Relaxed surfaces of BiIn2S4 (P4/nnc)

Miller indices refer to the conventional cell with roughly a = 7.6 Å, c = 13.1 Å. A slab's termination, or an adsorbate's site, needn't be the most stable one. Unless it was free, the lattice is the bulk crystal's, which may come from another functional.

A (100) slab (8 Bi, 16 In and 32 S atoms), relaxed in r2SCAN+rVV10:
56
Lattice="7.5653 0 0 0 13.1987 0 0 0 28.4952" pbc="T T F"
S 4.421 8.118 7.143
S 6.927 11.68 7.143
S 4.349 1.813 7.526
S 6.999 4.786 7.526
In 5.674 9.899 8.229
In 5.632 6.63 8.587
In 5.716 13.168 8.587
Bi 1.911 1.716 8.796
Bi 1.872 4.884 8.796
In 5.674 3.3 9.019
S 7.035 8.338 9.784
S 4.313 11.46 9.784
S 6.941 1.535 10.162
S 4.407 5.064 10.162
S 3.164 8.254 10.985
S 0.619 11.544 10.985
S 3.14 1.631 11.083
S 0.642 4.968 11.083
Bi 5.719 8.309 12.159
Bi 5.629 11.489 12.159
In 1.891 9.899 12.33
In 1.891 3.3 12.502
In 2.014 6.636 12.46
In 1.769 13.162 12.46
S 0.53 1.67 13.732
S 3.253 4.929 13.732
S 0.59 8.267 13.682
S 3.193 11.531 13.682
S 4.373 1.668 14.813
S 6.975 4.932 14.813
S 4.312 8.269 14.764
S 7.036 11.529 14.764
In 5.797 0.037 16.035
In 5.551 6.563 16.035
In 5.674 9.899 15.993
In 5.674 3.3 16.165
Bi 1.937 1.71 16.336
Bi 1.846 4.89 16.336
S 6.923 8.231 17.413
S 4.425 11.567 17.413
S 6.946 1.654 17.511
S 4.402 4.945 17.511
S 3.158 8.135 18.333
S 0.625 11.663 18.333
S 3.252 1.739 18.711
S 0.53 4.86 18.711
In 1.891 9.899 19.476
Bi 5.694 8.315 19.699
Bi 5.654 11.483 19.699
In 1.849 0.03 19.908
In 1.934 6.569 19.908
In 1.891 3.3 20.266
S 0.566 8.413 20.969
S 3.217 11.385 20.969
S 0.638 1.519 21.352
S 3.144 5.081 21.352

A (110) slab (8 Bi, 16 In and 32 S atoms), relaxed in r2SCAN+rVV10 with the first 12 atoms held:
56
Lattice="10.699 0 0 0 13.1987 0 0 0 25.159" pbc="T T F"
S 7.985 1.657 11.766
S 2.714 4.942 11.766
S 8.063 8.257 11.766
S 2.636 11.541 11.766
Bi 0 1.694 12.579
Bi 0 4.905 12.579
Bi 5.349 8.293 12.579
Bi 5.349 11.505 12.579
S 2.714 1.657 13.393
S 7.985 4.942 13.393
S 2.636 8.257 13.393
S 8.063 11.541 13.393
Bi 0.035 8.324 7.592
Bi 10.664 11.474 7.592
S 8.142 1.589 7.991
S 2.557 5.01 7.991
S 8.226 8.257 8.079
S 2.473 11.541 8.079
S 4.576 1.615 9.726
S 6.123 4.984 9.726
In 7.873 0.092 9.839
In 2.829 3.34 9.761
In 7.87 3.259 9.761
In 2.826 6.507 9.839
S 4.537 8.31 9.768
S 6.162 11.488 9.768
In 2.744 0.104 10.028
S 0.856 1.703 9.954
S 9.843 4.896 9.954
In 7.955 6.496 10.028
S 0.825 8.227 10.016
In 2.702 9.896 9.989
In 7.997 9.903 9.989
S 9.874 11.571 10.016
S 6.175 1.627 15.143
S 4.524 4.972 15.143
In 8.093 6.703 15.131
In 2.606 13.095 15.131
In 2.647 3.303 15.17
In 8.052 3.296 15.17
S 6.205 8.303 15.205
S 4.494 11.496 15.205
In 2.523 6.692 15.32
In 8.176 13.106 15.32
S 9.887 1.71 15.391
S 0.812 4.889 15.391
S 9.926 8.214 15.433
In 2.521 9.858 15.398
In 8.178 9.94 15.398
S 0.773 11.584 15.433
S 2.876 1.658 17.08
S 7.823 4.941 17.08
S 2.793 8.188 17.168
S 7.906 11.61 17.168
Bi 5.384 1.725 17.567
Bi 5.315 4.874 17.567

A (210) slab (16 Bi, 32 In and 64 S atoms), relaxed in r2SCAN+rVV10 with the first 56 atoms held:
112
Lattice="13.1987 0 0 0 16.9165 0 0 0 29.8573" pbc="T T F"
S 11.541 4.143 11.84
S 4.942 4.168 11.765
S 11.541 11.547 12.305
S 4.942 11.621 12.33
In 0 5.921 12.391
In 3.3 5.921 12.391
In 6.599 5.921 12.391
In 9.899 5.921 12.391
Bi 8.293 14.379 12.391
Bi 11.505 14.379 12.391
S 4.942 0.22 12.453
S 11.541 0.295 12.477
S 11.541 7.699 12.942
S 4.942 7.674 13.017
S 1.657 9.218 13.532
S 8.257 9.243 13.457
S 1.657 16.622 13.997
S 8.257 16.696 14.021
Bi 1.694 2.537 14.083
Bi 4.905 2.537 14.083
S 8.257 5.295 14.144
In 0 10.996 14.083
In 3.3 10.996 14.083
In 6.599 10.996 14.083
In 9.899 10.996 14.083
S 1.657 5.37 14.169
S 1.657 12.774 14.634
S 8.257 12.749 14.709
S 4.942 14.318 15.149
S 11.541 14.293 15.223
S 11.541 4.78 15.688
S 4.942 4.855 15.713
Bi 8.293 7.612 15.774
Bi 11.505 7.612 15.774
S 4.942 10.37 15.836
In 0 16.071 15.774
In 3.3 16.071 15.774
In 6.599 16.071 15.774
In 9.899 16.071 15.774
S 11.541 10.444 15.861
S 11.541 0.932 16.326
S 4.942 0.907 16.4
S 8.257 2.476 16.84
S 1.657 2.451 16.915
S 1.657 9.855 17.38
S 8.257 9.93 17.405
In 0 4.229 17.466
In 3.3 4.229 17.466
In 6.599 4.229 17.466
In 9.899 4.229 17.466
Bi 1.694 12.687 17.466
Bi 4.905 12.687 17.466
S 8.257 15.445 17.528
S 1.657 15.519 17.552
S 1.657 6.007 18.017
S 8.257 5.982 18.092
S 8.188 13.128 7.164
S 1.671 13.482 7.503
Bi 4.781 16.031 7.652
Bi 1.624 16.028 7.76
S 11.666 10.905 8.357
S 4.779 11.061 8.538
S 11.653 1.35 8.844
In 9.896 12.544 8.821
S 4.932 1.32 8.915
In 6.671 12.665 8.95
In 13.077 12.62 9.243
In 3.271 12.816 9.337
S 11.447 14.43 9.601
S 5.023 14.548 9.733
S 8.3 16.037 10.13
S 1.616 16.046 10.297
In 9.945 1.047 10.583
S 1.704 6.638 10.634
In 13.091 1.136 10.741
S 8.206 6.646 10.745
In 3.31 0.92 10.8
In 6.718 0.888 10.84
S 8.264 12.062 10.756
Bi 1.732 9.323 10.906
Bi 4.925 9.404 10.879
S 1.606 12.272 11.02
S 8.236 2.705 11.139
S 1.728 2.727 11.212
S 11.47 7.423 18.645
S 4.963 7.445 18.719
S 11.593 14.795 18.837
Bi 8.273 0.746 18.979
Bi 11.467 0.827 18.951
In 6.48 9.261 19.017
S 4.993 3.504 19.113
In 0.108 9.014 19.116
In 9.889 9.23 19.057
S 4.934 15.004 19.101
S 11.495 3.512 19.223
In 3.254 9.103 19.275
S 11.583 11.02 19.56
S 4.899 11.03 19.728
S 8.176 12.518 20.124
S 1.752 12.636 20.257
In 9.928 14.251 20.52
In 0.121 14.447 20.614
S 8.267 8.83 20.943
In 6.528 14.401 20.908
S 1.546 8.8 21.013
In 3.303 14.523 21.036
S 8.42 16.005 21.319
S 1.533 16.162 21.5
Bi 11.574 11.039 22.098
Bi 8.418 11.035 22.205
S 11.528 13.584 22.354
S 5.011 13.939 22.693

A (111) slab (12 Bi, 24 In and 48 S atoms), relaxed in r2SCAN+rVV10:
84
Lattice="10.699 0 0 5.3495 14.2416 0 0 0 29.3333" pbc="T T F"
S 8.171 9.604 7.291
S 9.631 5.502 7.768
S 5.971 5.851 7.901
In 7.983 7.342 8.147
S 7.788 1.75 8.193
Bi 10.661 12.706 8.174
In 7.669 4.129 8.404
S 13.174 12.364 8.643
S 12.103 8.233 8.929
Bi 5.398 1.439 9.221
In 3.738 6.836 9.292
S 4.92 8.925 9.496
S 2.833 4.657 9.599
In 7.789 10.145 9.616
In 13.479 10.062 9.768
S 2.536 1.125 9.904
Bi 10.982 4.733 10.178
S 9.85 11.668 10.375
S 6.147 11.824 10.412
S 8.135 7.905 10.653
In 13.327 13.206 11.015
S 7.992 4.275 11.057
In 8.023 13.241 11.111
Bi 10.814 7.672 11.28
S 9.838 0.494 11.497
S 6.117 0.56 11.6
S 13.261 11.005 12.086
In 2.612 2.092 12.169
In 8.082 2.082 12.156
S 2.782 7.371 12.389
S 4.513 3.617 12.78
S 11.472 3.643 12.793
Bi 5.318 10.745 12.889
In 2.647 5.136 13.421
In 8.079 5.208 13.383
S 8.074 14.135 13.401
S 8.04 10.51 13.541
S 6.199 6.721 13.94
S 9.929 6.727 13.955
Bi 5.356 13.728 14.087
S 8.076 2.97 14.475
In 8.081 8.245 14.589
In 13.317 8.182 14.744
S 13.322 13.457 14.858
Bi 5.343 2.699 15.246
S 4.5 9.706 15.393
S 11.469 9.7 15.378
S 2.659 5.917 15.792
S 2.625 2.292 15.932
In 8.052 11.291 15.913
In 13.319 11.218 15.95
Bi 5.381 5.682 16.444
S 9.926 12.784 16.54
S 6.186 12.81 16.554
S 7.917 9.056 16.944
In 2.738 0.093 17.164
In 7.966 0.103 17.177
S 8.137 5.421 17.247
S 9.932 1.626 17.733
S 6.21 1.691 17.837
Bi 10.583 8.755 18.053
In 2.676 3.186 18.222
In 8.071 3.221 18.318
S 13.406 12.152 18.276
S 13.263 8.522 18.68
S 4.552 4.602 18.921
S 11.548 4.759 18.959
Bi 10.416 11.694 19.155
S 2.813 1.06 19.43
In 7.918 6.365 19.565
In 2.91 6.282 19.717
S 7.866 11.77 19.734
S 5.779 7.502 19.837
In 6.96 9.591 20.041
Bi 10.651 0.747 20.112
S 9.295 8.194 20.404
S 8.223 4.062 20.69
In 13.729 12.298 20.929
S 8.261 0.435 21.141
Bi 10.736 3.721 21.159
In 13.415 9.085 21.186
S 4.728 10.576 21.432
S 11.767 10.925 21.565
S 13.227 6.823 22.043
